Relaxed structures: Li2WF6

The Li and W atoms of Li2WF6 were arranged in different patterns on the sites that they share. All patterns used one cell of 18 atoms with 6 of these sites, and the atoms and the lattice relaxed.

Li2WF6 (P-31m), P-31m order with 67% unlike pairs, relaxed in r2SCAN (VASP):
{"group": "P-31m", "cell": {"a": 4.874, "c": 4.59}, "sites": [["F", "6k", 0, 0.3272, 0.2432], ["Li", "2c", "1/3", "2/3", 0], ["W", "1b", 0, 0, 0.5]]}

Li2WF6 (P-31m), P-31m order with 67% unlike pairs, relaxed in PBEsol (VASP):
{"group": "P-31m", "cell": {"a": 4.916, "c": 4.577}, "sites": [["F", "6k", 0, 0.325, 0.2448], ["Li", "2c", "1/3", "2/3", 0], ["W", "1b", 0, 0, 0.5]]}

Li2WF6 (P-31c), relaxed in PBEsol (VASP):
{"group": "P-31c", "cell": {"a": 5.124, "c": 8.84}, "sites": [["F", "12i", 0.0054, 0.3411, 0.3689], ["Li", "2b", 0, 0, 0], ["Li", "2d", "1/3", "2/3", 0.75], ["W", "2c", "1/3", "2/3", 0.25]]}

Li2WF6 (P312), relaxed in PBEsol (VASP):
{"group": "P312", "cell": {"a": 5.192, "c": 4.274}, "sites": [["F", "6l", 0.3281, 0.0016, 0.2361], ["Li", "1d", "1/3", "2/3", 0.5], ["Li", "1e", "2/3", "1/3", 0], ["W", "1a", 0, 0, 0]]}

Li2WF6 (P-31m), P-31m order with 33% unlike pairs, unstable to distortion according to a learned potential, relaxed in PBEsol (VASP):
{"group": "P-31m", "cell": {"a": 5.747, "c": 6.741}, "sites": [["F", "6k", 0, 0.3384, 0.1681], ["F", "6k", 0, 0.34, 0.5945], ["Li", "2c", "1/3", "2/3", 0], ["Li", "2e", 0, 0, 0.1893], ["W", "2d", "1/3", "2/3", 0.5]]}
